Relaxed surfaces of Ba3Cu11 (Immm)

Miller indices refer to the conventional cell with roughly a = 4.2 Å, b = 10.7 Å, c = 12.3 Å. A slab's termination, or an adsorbate's site, needn't be the most stable one. Unless it was free, the lattice is the bulk crystal's, which may come from another functional.

A (010) slab (12 Ba and 44 Cu atoms), relaxed in r2SCAN+rVV10:
56
Lattice="4.1574 0 0 0 24.626 0 0 0 26.1585" pbc="T T F"
Ba 0 4.028 7.788
Ba 0 19.936 7.952
Ba 0 24.407 8.207
Cu 2.079 6.402 8.415
Cu 2.079 22.182 9.943
Cu 2.079 2.372 9.969
Cu 2.079 14.717 10.149
Cu 2.079 17.222 10.145
Cu 2.079 4.87 10.206
Cu 0 6.26 10.182
Cu 2.079 10.057 10.164
Cu 2.079 19.713 10.254
Cu 2.079 7.589 10.422
Cu 0 8.759 10.49
Cu 0 15.994 10.476
Cu 0 18.426 10.589
Cu 0 3.721 10.772
Cu 0 20.927 10.756
Cu 2.079 24.595 10.808
Cu 0 1.264 10.878
Cu 0 11.169 10.866
Cu 0 13.607 10.875
Cu 0 23.34 10.959
Cu 2.079 12.385 11.269
Ba 2.079 2.425 13.079
Ba 2.079 5.996 13.079
Ba 2.079 9.716 13.079
Cu 0 12.388 13.079
Ba 2.079 15.038 13.079
Ba 2.079 18.554 13.079
Ba 2.079 22.132 13.079
Cu 0 24.617 13.079
Cu 2.079 12.385 14.89
Cu 0 23.34 15.2
Cu 0 1.264 15.28
Cu 0 11.169 15.293
Cu 0 13.607 15.283
Cu 0 3.721 15.386
Cu 0 20.927 15.402
Cu 2.079 24.595 15.351
Cu 0 18.426 15.569
Cu 2.079 7.589 15.737
Cu 0 8.759 15.668
Cu 0 15.994 15.683
Cu 2.079 19.713 15.905
Cu 2.079 4.87 15.952
Cu 0 6.26 15.976
Cu 2.079 10.057 15.994
Cu 2.079 14.717 16.01
Cu 2.079 17.222 16.013
Cu 2.079 2.372 16.189
Cu 2.079 22.182 16.216
Cu 2.079 6.402 17.743
Ba 0 24.407 17.952
Ba 0 19.936 18.207
Ba 0 4.028 18.37
